Relaxed surfaces of Y4O6F (P-1)

Miller indices refer to the conventional cell with roughly a = 9.3 Å, b = 9.3 Å, c = 9.3 Å, alpha = 109.5°, beta = 109.5°, gamma = 109.5°. A slab's termination, or an adsorbate's site, needn't be the most stable one. Unless it was free, the lattice is the bulk crystal's, which may come from another functional.

A (1-31) slab (16 F, 96 O and 64 Y atoms), relaxed in r2SCAN:
176
Lattice="14.9778 0 0 7.4038 13.205 0 0 0 27.5161" pbc="T T F"
F 13.027 3.514 8.08
O 16.784 9.849 8.113
O 20.443 9.813 8.105
O 13.117 9.879 8.135
O 18.57 13.06 8.136
F 18.597 6.755 8.18
O 7.402 12.981 8.256
O 7.543 0.08 8.355
O 9.328 9.955 8.371
O 15.016 6.692 8.521
O 5.539 3.042 8.625
O 10.975 13.128 8.62
O 9.19 3.007 8.668
O 1.866 3.195 8.652
Y 7.295 10.777 8.839
Y 14.988 11.02 8.84
Y 13.055 0.585 8.879
Y 18.576 10.915 8.87
Y 5.578 0.807 8.974
Y 1.7 1.023 9.016
Y 7.482 4.298 9.015
Y 3.81 4.433 8.95
Y 11.343 10.856 8.967
Y 9.451 0.84 9.109
Y 14.879 4.631 9.114
O 9.33 5.771 9.069
Y 11.023 4.301 9.196
Y 5.343 7.938 9.226
Y 16.711 7.928 9.281
Y 13.319 7.836 9.377
O 5.754 5.705 9.52
Y 9.352 7.938 9.455
F 11.473 2.128 9.791
O 12.799 5.568 9.751
F 17.021 5.646 9.824
O 7.344 8.661 9.949
O 11.32 8.768 9.931
O 13.238 11.876 10.003
O 14.432 2.086 10.051
O 18.615 8.966 10.126
O 14.981 9.117 10.078
O 16.803 11.899 10.138
O 20.281 11.945 10.081
O 8.616 11.688 10.484
O 13.546 1.302 10.971
O 5.624 1.243 11.116
O 3.782 4.263 11.13
O 2.041 1.175 11.175
O 7.555 4.189 11.196
O 7.612 11.095 11.307
F 11.08 11.19 11.349
O 9.382 1.34 11.365
O 15.089 4.599 11.379
O 10.999 4.333 11.508
F 5.476 7.551 11.5
O 9.427 7.533 11.686
O 13.189 7.547 11.75
O 16.726 7.51 11.721
Y 5.647 5.218 11.815
Y 13.078 5.306 12.019
Y 3.797 2.225 12.136
Y 11.452 2.185 12.1
Y 11.42 8.921 12.134
Y 7.402 2.094 12.178
Y 15.227 2.35 12.167
Y 17.013 5.356 12.221
Y 7.453 8.829 12.23
Y 15.033 8.887 12.24
Y 13.004 12.321 12.163
Y 9.195 5.403 12.258
Y 18.533 8.769 12.327
Y 20.756 12.129 12.335
Y 16.896 12.399 12.321
Y 9.388 12.431 12.47
O 11.532 0.088 12.82
O 20.528 9.936 12.759
F 9.423 10.021 12.82
O 13.211 10.182 12.803
O 16.878 10.188 12.781
O 15.075 0.257 13.048
O 13.31 3.176 13.044
O 7.312 6.536 13.049
O 14.903 13.155 12.971
O 5.507 3.276 13.135
F 3.957 6.451 13.084
O 3.865 0.215 13.152
O 2.046 3.211 13.246
O 8.771 3.192 13.62
O 6.374 5.749 13.896
O 13.099 5.73 14.27
F 11.188 2.49 14.432
O 9.638 5.665 14.381
O 11.28 8.726 14.364
O 7.833 2.405 14.467
O 16.813 5.765 14.472
O 15.048 8.684 14.468
O 7.646 8.991 14.545
O 18.591 8.853 14.696
O 9.338 11.964 14.713
O 20.649 11.958 14.735
F 13.126 12.125 14.696
O 16.999 12.21 14.757
Y 13.161 9.715 15.046
Y 11.589 0.172 15.189
Y 5.653 9.747 15.195
Y 16.771 10.017 15.181
Y 0.112 0.054 15.276
Y 7.692 0.112 15.286
Y 5.95 3.538 15.258
Y 13.11 3.585 15.295
Y 14.896 6.591 15.349
Y 7.743 6.847 15.338
Y 3.725 0.02 15.382
Y 11.348 6.716 15.38
Y 18.671 6.756 15.417
Y 9.545 9.825 15.353
Y 2.067 3.635 15.497
Y 9.498 3.723 15.702
O 1.956 1.394 15.766
O 5.718 1.408 15.83
O 13.397 1.431 15.795
F 9.669 1.39 16.016
O 4.146 4.608 16.008
O 15.034 4.342 16.138
O 5.763 7.601 16.151
F 11.469 10.956 16.168
O 14.937 11.052 16.21
O 7.59 4.752 16.32
O 13.104 7.766 16.342
O 11.363 4.678 16.386
O 9.521 7.698 16.4
O 16.576 7.639 16.545
O 13.933 10.458 17.032
O 5.746 10.247 17.378
O 17.246 10.201 17.435
O 7.568 13.029 17.439
O 18.912 13.18 17.39
O 15.691 6.855 17.465
O 9.311 10.27 17.513
O 3.825 0.173 17.585
O 7.801 0.28 17.567
F 13.102 3.295 17.692
F 18.649 6.813 17.725
O 2.346 3.373 17.765
O 9.391 3.236 17.996
Y 5.793 1.003 18.061
Y 1.826 1.106 18.14
Y 13.412 1.013 18.235
Y 9.802 1.003 18.29
Y 4.122 4.64 18.32
O 5.815 3.17 18.448
Y 15.243 4.31 18.402
Y 5.694 8.101 18.407
Y 7.664 4.643 18.501
Y 13.445 7.918 18.5
Y 9.567 8.134 18.542
Y 11.206 11.29 18.549
Y 11.335 4.508 18.566
Y 17.068 8.356 18.637
Y 18.951 11.231 18.646
Y 7.561 11.126 18.676
Y 15.254 11.369 18.677
O 5.955 5.934 18.849
O 13.279 5.747 18.864
O 9.606 5.899 18.891
O 11.574 9.019 18.896
O 15.107 2.249 18.995
O 13.221 12.192 19.145
O 7.602 8.861 19.161
F 11.526 2.186 19.336
O 15.147 9.166 19.26
F 17.095 5.427 19.436
O 18.957 9.087 19.381
O 9.432 12.267 19.382
O 17.084 12.333 19.411
O 20.743 12.298 19.403

A (111) slab (16 F, 96 O and 64 Y atoms), relaxed in r2SCAN with the first 82 atoms held:
176
Lattice="15.1053 0 0 7.2078 13.313 0 0 0 26.3725" pbc="T T F"
O 18.236 6.412 10.804
F 10.701 13.042 10.84
O 16.835 3.312 10.925
O 10.811 6.644 10.904
O 14.944 13.078 10.884
O 18.046 13.134 10.908
O 9.151 2.954 11.035
O 5.479 3.327 11.042
O 9.129 9.602 11.025
O 7.491 6.547 11.125
O 0.568 0.12 11.426
Y 5.274 5.756 11.431
Y 7.23 1.864 11.512
Y 12.916 5.665 11.497
Y 18.345 8.617 11.519
Y 12.873 12.086 11.49
Y 9.257 5.179 11.562
Y 3.55 2.047 11.655
Y 11.103 2.047 11.655
Y 7.154 8.704 11.655
Y 14.706 8.704 11.655
Y 20.156 12.228 11.748
Y 14.975 2.23 11.797
Y 16.54 5.321 11.819
Y 11.068 8.79 11.79
Y 16.497 11.742 11.812
O 6.532 3.974 11.883
Y 9.033 11.651 11.879
O 6.817 10.86 12.184
O 1.621 0.767 12.267
O 13.054 1.14 12.275
O 5.179 7.805 12.284
O 5.37 0.782 12.385
O 11.367 4.274 12.401
O 14.469 4.329 12.426
O 18.602 10.763 12.405
F 3.607 4.365 12.469
O 11.177 10.995 12.505
F 16.477 7.545 12.59
O 12.975 7.672 12.596
O 14.442 10.838 12.596
O 7.466 2.063 13.776
O 8.932 5.229 13.777
F 5.431 5.356 13.783
O 10.731 1.906 13.867
F 18.301 8.536 13.903
O 7.438 8.571 13.947
O 3.305 2.137 13.967
O 10.54 8.627 13.971
O 16.537 12.119 13.988
O 16.729 5.096 14.088
O 8.854 11.761 14.098
O 20.287 12.134 14.105
O 15.091 2.041 14.188
Y 12.874 1.25 14.494
O 15.376 8.927 14.489
Y 1.751 0.672 14.625
Y 5.411 1.159 14.56
Y 10.839 4.111 14.582
Y 5.368 7.579 14.553
Y 6.932 10.671 14.575
Y 7.201 4.197 14.718
Y 14.754 4.197 14.718
Y 10.805 10.854 14.718
Y 18.358 10.854 14.718
Y 12.651 7.722 14.811
Y 9.035 0.815 14.882
Y 3.563 4.283 14.853
Y 16.633 7.145 14.942
Y 8.991 7.236 14.875
Y 14.678 11.036 14.86
O 21.339 12.781 14.946
O 14.417 6.354 15.247
O 12.779 3.299 15.348
O 16.429 9.573 15.33
O 12.756 9.946 15.338
O 20.178 9.588 15.448
O 11.097 6.257 15.468
O 11.07 13.08 15.464
O 14.172 13.136 15.489
F 18.415 13.172 15.533
O 3.671 6.488 15.568
F 11.122 3.643 7.332
F 13.148 0.864 7.509
O 12.896 7.746 7.515
O 7.149 11.114 7.707
O 10.745 11.05 7.775
O 1.717 0.914 7.881
O 15.096 4.315 7.96
O 9.195 7.768 7.994
O 18.384 11.16 8.026
O 9.448 0.688 8.115
O 3.307 4.401 8.13
O 8.321 4.719 8.141
O 16.565 7.532 8.078
O 14.894 10.866 8.173
Y 13.138 3.222 8.405
Y 12.72 10.217 8.351
Y 14.702 6.375 8.486
Y 16.82 9.718 8.505
Y 20.422 10.286 8.546
Y 22.209 13.235 8.526
Y 8.879 9.871 8.56
Y 10.641 13.077 8.625
Y 9.429 2.798 8.709
Y 1.641 2.981 8.688
Y 18.463 6.531 8.677
Y 11.072 6.8 8.705
Y 14.772 13.111 8.702
Y 5.267 3.451 8.761
Y 18.589 13.269 8.762
Y 7.515 6.727 8.916
O 13.24 8.04 8.938
O 7.07 2.028 8.994
O 9.31 5.204 9.157
O 5.506 5.705 9.183
O 12.72 12.312 9.23
O 12.741 5.237 9.298
O 18.891 8.731 9.348
O 3.883 1.949 9.408
O 6.845 8.812 9.374
F 11.015 8.999 9.403
O 14.642 2.022 9.532
O 11.496 2.192 9.498
F 8.84 11.988 9.549
O 20.513 12.188 9.62
O 14.948 6.595 10.696
O 16.449 9.73 10.719
F 12.989 9.847 10.656
F 8.918 3.053 15.716
O 5.458 3.171 15.654
O 6.959 6.305 15.676
O 1.395 0.713 16.752
F 13.068 0.913 16.823
O 7.266 10.879 16.84
O 10.411 10.709 16.874
F 10.892 3.901 16.97
O 15.063 4.089 16.999
O 3.017 4.17 17.025
O 18.025 10.952 16.965
O 9.187 0.589 17.143
O 9.167 7.664 17.074
O 16.401 7.196 17.19
O 12.598 7.696 17.215
O 8.667 4.861 17.435
O 14.838 10.873 17.379
Y 14.392 6.174 17.457
Y 16.641 9.45 17.611
Y 10.526 12.945 17.611
Y 10.835 6.101 17.668
Y 18.55 6.37 17.695
Y 20.267 9.92 17.684
Y 12.478 10.103 17.664
Y 14.344 13.103 17.67
Y 18.475 13.137 17.748
Y 1.486 2.615 17.827
Y 13.029 3.029 17.813
Y 22.011 12.978 17.846
Y 5.088 3.182 17.867
Y 7.206 6.526 17.886
Y 9.188 2.684 18.021
Y 8.769 9.678 17.967
O 7.014 2.034 18.199
O 13.587 8.182 18.231
O 18.601 8.5 18.242
O 3.524 1.741 18.347
O 5.343 5.369 18.294
O 12.46 12.213 18.258
O 12.713 5.133 18.378
O 6.811 8.586 18.412
O 20.191 11.987 18.491
O 11.163 1.85 18.597
O 14.758 1.787 18.665
O 9.012 5.155 18.857
F 8.759 12.037 18.863
F 10.786 9.257 19.04

A (11-3) slab (16 F, 96 O and 64 Y atoms), relaxed in r2SCAN:
176
Lattice="15.068 0 0 -7.4156 13.1598 0 0 0 27.0711" pbc="T T F"
F 2.222 3.38 7.877
O 5.773 3.279 8.049
O 7.579 6.678 8.018
O -7.361 13.135 8.02
F -0.035 13.081 7.978
O 5.801 9.796 8.097
O 11.281 6.396 8.216
O 9.271 9.954 8.211
O 12.944 3.485 8.261
O 0.222 6.614 8.319
O 3.634 6.791 8.262
O 2.001 9.679 8.319
O 9.492 3.514 8.377
O 3.586 0.173 8.496
Y -0.441 2.054 8.598
Y 5.666 5.596 8.657
Y -4.03 8.622 8.728
Y 5.885 11.933 8.651
Y -1.749 5.646 8.784
Y 2.042 5.435 8.898
Y 7.523 8.672 8.95
Y 1.763 11.816 8.918
Y 3.953 2.34 8.967
Y 7.702 2.479 9.002
Y 9.269 5.611 8.986
Y 0.143 8.699 8.978
Y 4.006 8.89 8.96
Y -5.555 12.042 8.955
Y 11.187 2.358 9.078
Y -2.018 12.229 9.176
O 9.568 0.829 9.48
O 12.923 0.944 9.467
F 0.166 4.191 9.465
O -1.996 8.022 9.544
O -0.219 10.917 9.517
O -3.489 10.633 9.624
O 3.899 11.301 9.556
F 5.898 1.211 9.697
O 3.963 4.452 9.759
O 7.267 4.58 9.84
O 5.719 7.479 9.913
O 9.529 7.73 9.903
O 1.264 1.768 10.016
O 7.465 11.071 9.968
O 6.396 11.719 10.787
O 0.13 2.141 10.906
O -1.766 5.38 11.001
O 1.797 5.652 11.126
O 0.425 8.616 11.093
F 1.927 11.799 11.182
O 3.848 1.946 11.255
O 7.832 2.243 11.303
O 11.19 2.503 11.265
O 9.693 5.197 11.283
F 7.583 8.847 11.32
O 3.682 8.862 11.319
O -5.349 12.209 11.282
O -1.955 12.314 11.378
Y -1.654 7.572 11.738
Y -0.19 10.819 11.733
Y 9.597 0.995 11.814
Y 13.202 1.18 11.752
Y 0.096 4.345 11.946
Y 3.676 4.258 11.881
Y -3.627 10.911 11.946
Y 4.01 10.97 11.854
Y 5.876 1.331 12.017
Y 7.68 4.371 12.012
Y 9.481 7.409 12.041
Y 1.876 1.122 12.119
Y 5.62 7.726 12.12
Y 11.629 4.536 12.219
Y 2.104 7.567 12.23
Y 8.056 11.047 12.223
O 7.459 6.529 12.632
O -5.275 9.581 12.619
O -1.87 9.658 12.576
F 0.306 13.017 12.596
O 4.15 13.078 12.572
F 5.935 10.027 12.689
O 14.861 0.11 12.847
O 5.629 3.556 12.766
O 4.039 6.283 12.807
O -3.516 6.779 12.802
O -1.619 3.105 12.896
O 1.916 3.303 12.859
O 0.072 6.549 12.95
O 1.346 10.253 13.228
O -0.915 7.219 13.843
O 0.359 10.924 14.121
O 5.931 1.01 14.212
O 9.465 1.208 14.175
O 8.053 4.203 14.224
O 2.218 0.757 14.305
O 3.947 10.693 14.27
O -3.608 11.19 14.264
F 9.564 7.445 14.382
O 8.04 10.944 14.439
O 11.349 4.395 14.499
F 0.125 4.455 14.475
O 2.301 7.815 14.495
O 5.706 7.892 14.452
Y 7.443 6.426 14.848
Y -1.673 9.905 14.841
Y 3.87 12.936 14.852
Y 5.971 3.191 14.952
Y -5.189 9.747 14.951
Y 6.018 10.064 15.031
Y 1.97 2.982 15.054
Y 4.058 6.562 15.125
Y -7.249 13.101 15.06
Y 0.335 13.128 15.125
Y 4.17 0.055 15.19
Y -3.579 6.502 15.217
Y 9.713 3.132 15.319
Y -1.75 3.318 15.257
Y 0.621 6.654 15.339
Y 2.085 9.901 15.333
O 2.386 5.158 15.693
O 11.724 1.81 15.806
O 0.014 2.07 15.769
O 3.999 2.367 15.816
O 5.78 5.264 15.789
O -3.251 8.611 15.752
F 7.916 8.626 15.752
O 5.806 12.275 15.788
F -1.496 5.674 15.889
O -1.366 11.821 15.945
O 0.006 8.857 15.978
O 2.197 12.092 16.07
O 7.717 2.172 16.166
O 9.103 5.754 16.284
O 6.582 2.545 17.055
O 8.034 6.401 17.103
O 5.97 9.743 17.168
O -5.288 9.994 17.158
O -6.836 12.893 17.231
O -3.532 13.02 17.312
F 1.949 3.102 17.374
O 3.92 6.84 17.447
O -3.468 6.171 17.515
O 2.427 9.45 17.527
F 7.681 0.122 17.606
O 9.992 3.369 17.604
O -1.721 3.484 17.591
O 0.65 6.555 17.554
Y 2.449 5.244 17.896
Y 11.727 1.955 17.993
Y 0.145 1.834 18.069
Y 3.894 1.973 18.104
Y 5.986 5.431 18.116
Y -3.575 8.583 18.111
Y 0.288 8.774 18.093
Y 7.976 8.801 18.121
Y 6.23 11.861 18.085
Y -1.332 5.656 18.153
Y -1.611 12.037 18.173
Y 4.461 8.85 18.343
Y 2.18 11.826 18.287
Y 9.614 5.539 18.42
Y -5.235 11.877 18.415
Y 8.288 2.258 18.473
O 4.26 4.14 18.575
O 13.422 0.799 18.694
O 9.97 0.828 18.81
O -1.57 7.793 18.752
O -3.203 10.682 18.809
O 0.209 10.858 18.752
O 6.228 7.518 18.86
O 4.218 11.077 18.856
O 2.074 1.033 19.022
O 9.698 7.677 18.975
O 7.792 4.338 19.051
F 0.466 4.392 19.093
O 7.92 10.795 19.053
F 5.625 0.932 19.194

A (11-3) slab (16 F, 96 O and 64 Y atoms), relaxed in r2SCAN:
176
Lattice="15.068 0 0 -7.4156 13.1598 0 0 0 28.3801" pbc="T T F"
O -0.092 1.171 7.852
F 2.156 11.998 8.536
O 0.106 2.43 8.582
O 0.28 8.715 8.708
O 3.786 1.949 8.84
O -1.656 5.4 8.78
F 7.615 8.865 8.75
O 1.817 5.506 8.867
O -1.866 12.221 8.94
O 7.838 2.188 8.959
O 11.248 2.369 8.963
O 9.626 5.264 8.983
O 3.745 8.854 9.115
O -5.313 12.154 9.058
Y -1.537 7.531 9.34
Y -0.183 10.806 9.258
Y 5.827 1.264 9.424
Y 13.255 1.333 9.39
Y 3.568 4.15 9.396
Y 9.655 1.028 9.499
Y 1.778 1.128 9.475
Y 7.759 4.28 9.619
Y 11.624 4.476 9.633
Y 9.451 7.356 9.615
Y 2.048 7.528 9.618
Y 0.077 4.366 9.678
Y 5.584 7.824 9.811
Y 8.121 10.999 9.77
Y -3.578 11.103 9.789
Y 3.654 10.863 9.891
O 7.41 6.535 10.142
F 5.915 10.271 10.127
O 5.629 3.595 10.201
O -5.23 9.554 10.202
O -1.887 9.686 10.179
F 0.391 12.936 10.208
O 4.202 12.993 10.247
O 4.141 6.232 10.286
O -3.532 6.889 10.254
O 7.375 13.158 10.381
O 1.998 3.26 10.51
O -1.684 3.108 10.621
O 0.049 6.613 10.642
O 1.508 10.463 10.722
O -1.025 7.264 11.471
O 5.86 0.975 11.647
O 0.396 10.871 11.605
O 9.503 1.218 11.733
O 8.067 4.213 11.734
O 2.243 0.748 11.848
F 9.577 7.351 11.877
F 0.155 4.451 12.049
O 11.313 4.45 12.007
O 2.268 7.804 11.982
O 5.684 7.952 11.958
O 3.985 10.596 12.023
O 8.075 10.915 11.971
O -3.646 11.221 11.978
Y 5.972 3.164 12.382
Y 7.447 6.401 12.376
Y -1.63 9.911 12.447
Y -3.385 6.546 12.52
Y 3.895 13.008 12.48
Y -7.177 13.117 12.54
Y 2.027 2.972 12.635
Y 4.002 6.507 12.58
Y -5.214 9.699 12.55
Y 0.319 13.115 12.581
Y 6.08 10.061 12.654
Y 4.171 0.144 12.831
Y -1.822 3.327 12.808
Y 9.74 3.137 12.876
Y 0.619 6.637 12.924
Y 2.021 9.823 12.907
O 0.005 2.086 13.243
O 2.377 5.163 13.247
O 5.763 5.268 13.229
F 7.927 8.571 13.245
O -3.265 8.645 13.273
O 5.85 12.284 13.319
O 4.101 2.369 13.412
F -1.49 5.615 13.401
O 11.682 1.829 13.453
O -1.373 11.869 13.527
O 2.16 12.067 13.544
O 7.733 2.121 13.569
O 0.002 8.862 13.588
O 8.935 5.825 13.912
O 6.758 2.801 14.468
O 7.96 6.505 14.811
O 6.118 9.718 14.836
O -6.793 12.924 14.792
O 4.011 6.796 14.928
O -5.417 9.917 14.853
F 2.116 3.011 14.979
O -3.476 6.257 14.968
F 7.766 0.055 15.135
O -1.752 3.463 15.133
O 0.62 6.54 15.137
O 2.427 9.501 15.062
O -3.526 13.141 15.107
O 9.93 3.358 15.151
Y 0.006 1.989 15.456
Y 5.953 5.488 15.504
Y -3.545 8.481 15.549
Y 6.257 11.962 15.473
Y 2.448 5.299 15.573
Y -1.402 5.654 15.745
Y 2.198 11.724 15.727
Y 11.691 2.119 15.8
Y 0.386 8.668 15.84
Y 7.958 8.671 15.799
Y -1.577 12.087 15.83
Y 4.01 2.08 15.86
Y 4.382 8.778 15.9
Y -5.16 11.875 15.933
Y 8.246 2.225 16.004
Y 9.721 5.462 15.998
F 0.47 4.175 16.331
O 10.009 0.673 16.422
O 13.425 0.822 16.398
O 4.38 4.176 16.373
O -3.145 10.565 16.402
O 0.203 10.87 16.409
O 4.293 11.19 16.357
F 6.116 1.274 16.503
O -1.618 7.877 16.532
O 7.626 4.413 16.647
O 6.191 7.407 16.647
O 9.833 7.651 16.733
O 7.882 10.914 16.775
O 1.65 1.361 16.909
O 0.576 2.013 17.738
O 6.769 11.323 17.658
O 2.309 5.518 17.759
O -1.373 5.366 17.87
O 0.902 8.627 18
O 4.157 1.737 18.126
O 11.553 2.394 18.094
O 4.076 8.793 18.133
O 8.283 2.09 18.238
O 10.065 5.031 18.179
F 7.886 8.85 18.172
O -4.904 12.099 18.201
O -1.56 12.232 18.178
F 2.362 11.514 18.253
Y 4.624 10.922 18.489
Y 10.109 0.801 18.569
Y -3.213 10.682 18.591
Y 0.156 10.786 18.61
Y 4.069 4.149 18.747
Y 0.548 4.26 18.702
Y 13.645 1.098 18.762
Y 6.242 1.27 18.765
Y 7.935 4.346 18.761
Y -1.153 7.497 18.906
Y 6.038 7.598 18.881
Y 2.162 1.094 19.04
Y 12.125 4.476 18.984
Y 2.438 7.293 18.99
Y 9.866 7.362 18.956
Y 8.461 10.98 19.122
O -1.477 9.631 19.322
O 4.533 12.932 19.265
O 6.067 3.361 19.397
O 4.445 6.257 19.417
O 7.855 6.437 19.421
O -4.924 9.565 19.44
O -1.192 3.119 19.513
O -3.161 6.677 19.54
O 2.281 3.226 19.6
F 0.662 12.92 19.63
O -7.07 13.071 19.672
O 0.519 6.196 19.799
F 6.122 9.788 19.844
O 0.717 7.454 20.529

A (01-1) slab (8 F, 48 O and 32 Y atoms), relaxed in r2SCAN with the first 39 atoms held:
88
Lattice="9.1937 0 0 3.3281 8.657 0 0 0 29.3207" pbc="T T F"
Y 4.797 0.152 11.728
O 7.048 6.825 11.668
Y 7.758 2.173 11.755
Y 10.72 4.194 11.782
O 2.603 6.178 11.842
Y 4.826 6.502 11.755
O 7.065 0.037 12
O 0.852 1.927 11.996
Y 7.642 5.302 13.325
O 5.423 5.272 13.529
O 4.135 7.891 13.537
O 3.941 0.955 13.611
Y 4.878 3.079 13.581
O 2.625 3.452 13.649
F 9.999 5.301 13.73
F 8.748 7.414 13.657
Y 11.134 7.421 13.686
O 7.27 3.004 13.784
Y 1.776 1.249 13.931
O 6.974 0.111 15.403
Y 4.948 6.517 15.389
O 8.106 5.122 15.496
O 7.304 6.382 15.518
Y 4.659 0.018 15.625
O 9.918 2.36 15.633
Y 1.726 4.346 15.625
O 2.728 6.332 15.617
O 5.342 2.311 15.731
O 4.54 3.571 15.754
O 5.672 8.581 15.846
Y 7.698 2.175 15.86
Y 10.87 7.443 17.318
F 2.648 3.391 17.519
O 5.376 5.688 17.466
Y 1.512 1.271 17.564
F 3.898 1.278 17.593
O 10.021 5.24 17.601
O 8.705 7.738 17.638
Y 7.768 5.613 17.668
O 2.066 0.825 7.6
O 1.129 1.98 7.668
O 3.741 4.446 7.836
O 11.601 6.768 7.828
O 10.957 8.112 7.792
Y 7.85 1.882 7.868
O 6.815 6.803 8.037
Y 4.209 0.169 8.099
O 5.682 1.838 8.079
Y 10.796 4.34 8.118
Y 4.689 6.364 8.241
O 8.508 3.931 8.259
Y 4.555 3.13 9.524
Y 7.696 5.558 9.716
F 8.848 7.772 9.703
O 8.318 1.274 9.8
F 10.075 5.637 9.799
Y 1.421 1.257 9.891
O 2.321 3.372 9.923
O 3.619 0.932 9.989
O 5.485 5.119 9.954
O 4.217 7.72 9.959
Y 11.176 7.7 10.071
O 5.476 2.442 11.498
O 8.46 4.32 11.492
O 8.51 0.818 17.718
O 7.233 3.423 17.735
Y 5.025 3.418 17.893
O 2.628 6.738 19.241
O 5.547 8.65 19.263
O 10.093 2.487 19.457
Y 1.914 4.471 19.478
Y 7.848 8.547 19.528
O 5.607 1.88 19.57
Y 7.865 2.226 19.586
Y 4.879 6.522 19.557
O 7.168 6.317 19.689
O 4.179 4.326 19.77
O 8.449 0.864 21.14
Y 1.442 0.953 21.083
O 10.175 5.298 21.212
Y 11.247 7.418 21.228
O 9.046 7.731 21.192
Y 4.915 2.963 21.251
O 6.944 3.792 21.267
F 3.761 0.904 21.483
Y 8.16 5.714 21.465
O 4.325 7.415 21.507
F 2.625 3.03 21.654

A (10-1) slab (16 F, 96 O and 64 Y atoms), relaxed in r2SCAN with the first 86 atoms held:
176
Lattice="9.3515 0 0 -3.4627 17.4189 0 0 0 30.4259" pbc="T T F"
O 6.565 0.043 11.948
O 6.735 6.429 11.885
O 0.158 8.752 11.948
O 0.328 15.139 11.885
Y 7.61 2.104 12.046
O 3.892 4.189 12.02
Y 4.407 6.458 12.046
Y 1.203 10.813 12.046
O -2.516 12.898 12.02
Y -2 15.168 12.046
O 1.978 0.019 12.072
O -0.696 4.165 12.144
O 4.922 8.728 12.072
O 2.249 12.874 12.144
O 2.079 6.488 12.207
O 5.023 15.197 12.207
Y 7.299 8.524 12.298
Y 0.892 17.233 12.298
O 1.807 3.272 13.746
Y 7.439 5.202 13.726
O 4.751 11.981 13.746
Y 1.032 13.911 13.726
O 8.576 1.046 13.793
O 6.471 3.005 13.759
Y 1.164 7.7 13.825
O 2.169 9.755 13.793
O 0.064 11.714 13.759
Y 4.108 16.41 13.825
Y 4.233 3.309 14.045
Y -2.174 12.019 14.045
Y 1.443 1.077 14.085
O 3.796 1.114 14.097
O 5.157 5.483 14.101
O -1.075 7.297 14.085
F 3.603 7.534 14.105
Y 4.387 9.787 14.085
O 6.74 9.823 14.097
O -1.25 14.193 14.101
O 1.87 16.006 14.085
F -2.804 16.243 14.105
O 5.976 6.054 15.213
O -0.431 14.763 15.213
Y 7.791 2.166 15.544
Y 1.384 10.875 15.544
O 8.319 4.33 15.617
O 1.684 6.388 15.587
O 1.912 13.039 15.617
O 4.629 15.097 15.587
F 6.7 0.047 15.74
F 0.293 8.756 15.74
Y 1.193 4.208 15.828
Y 7.341 8.562 15.828
Y 4.138 12.917 15.828
Y 0.934 17.272 15.828
F 5.038 8.368 15.915
F -1.369 17.078 15.915
O 3.419 4.085 16.038
O 6.364 12.795 16.038
O 0.703 2.027 16.068
Y 3.947 6.25 16.111
O 3.647 10.736 16.068
Y -2.46 14.959 16.111
O 5.762 2.361 16.442
O -0.645 11.071 16.442
F 8.136 0.881 17.55
O 3.462 1.118 17.57
O 6.581 2.932 17.554
Y 7.505 5.106 17.61
O -1.409 7.302 17.559
Y 0.944 7.338 17.571
F 1.728 9.591 17.55
O 6.406 9.828 17.57
O 0.174 11.641 17.554
Y 1.098 13.815 17.61
O 1.536 16.011 17.559
Y 3.888 16.047 17.571
Y 1.223 0.715 17.83
Y 4.168 9.424 17.83
Y 4.3 3.213 17.929
O 0.58 5.144 17.909
O 5.267 5.41 17.896
O 3.162 7.37 17.862
Y -2.108 11.923 17.929
O 3.524 13.853 17.909
O -1.14 14.12 17.896
O 6.107 16.079 17.862
F 3.343 5.022 7.158
F 6.272 13.522 7.818
F -0.304 3.495 7.912
O 5.397 8.623 8.044
O 2.321 0.125 8.124
O 5.267 2.301 8.146
Y 4.999 6.6 8.088
O -1.084 10.875 8.099
O 3.4 10.887 8.135
F 1.798 12.948 8.155
Y -1.501 15.396 8.198
Y 4.537 0.19 8.415
Y 1.508 4.712 8.415
Y -1.721 8.804 8.393
Y 4.129 12.837 8.368
O 7.117 6.484 8.502
Y 7.396 1.97 8.602
O 0.455 8.569 8.59
Y 1.191 10.675 8.587
O 0.582 15.472 8.695
O 5.823 16.12 8.742
O 3.228 17.381 8.67
O 2.947 6.528 9.061
O 2.152 3.274 9.843
Y 4.493 9.705 9.784
F 5.165 5.289 9.896
Y -1.912 11.793 9.899
F -1.273 13.998 9.899
O 3.471 14.263 9.944
Y 4.48 3.132 10.024
O 0.442 5.62 9.981
O 3.701 7.377 10.011
O 5.124 11.873 10.024
O -2.696 16.18 9.982
Y 1.619 0.933 10.052
Y 1.225 13.926 10.194
O 8.769 1.249 10.264
O 6.715 3.183 10.296
Y 7.611 5.254 10.257
O 7.008 9.63 10.315
O 0.308 11.859 10.299
Y 4.265 16.377 10.308
O 3.999 1.017 10.392
Y 1.393 7.771 10.353
O 2.323 9.814 10.4
Y 1.527 4.405 11.825
Y 4.501 13.08 11.82
O 0.328 1.922 19.448
Y 7.348 8.601 19.366
O 3.251 17.1 19.428
Y 0.931 17.339 19.383
O 3.104 4.283 19.536
O 0.346 8.429 19.529
Y 7.371 1.837 19.621
O 7.775 4.128 19.631
O 3.239 10.603 19.577
Y 0.921 10.654 19.581
O 1.452 12.864 19.571
O 6.101 12.967 19.561
Y 4.114 6.36 19.65
O 5.149 8.412 19.715
Y -2.227 15.079 19.693
O -1.282 17.139 19.723
O 5.047 2.047 19.849
O -1.356 10.714 19.77
Y 3.904 12.762 19.919
Y 0.932 3.983 19.952
O 2.747 7.483 21.096
O 5.798 16.068 21.127
Y 0.869 0.757 21.239
O 5.11 5.336 21.245
O 7.675 7.317 21.18
O 1.325 16.073 21.171
Y 4.147 3.344 21.341
Y 4.038 9.477 21.274
Y -2.165 12.031 21.289
O -1.171 13.96 21.288
Y 0.531 7.377 21.415
Y 1.016 13.959 21.403
Y 3.649 16.313 21.382
O 8.03 0.979 21.54
Y 7.261 5.147 21.462
O 0.223 5.294 21.523
O 3.262 14.083 21.463
O 2.118 2.556 21.582
O 5.22 11.216 21.618
F 0.261 11.655 21.736
O 1.743 9.428 21.926
F 6.261 3.275 22.319
O 2.398 9.579 23.067
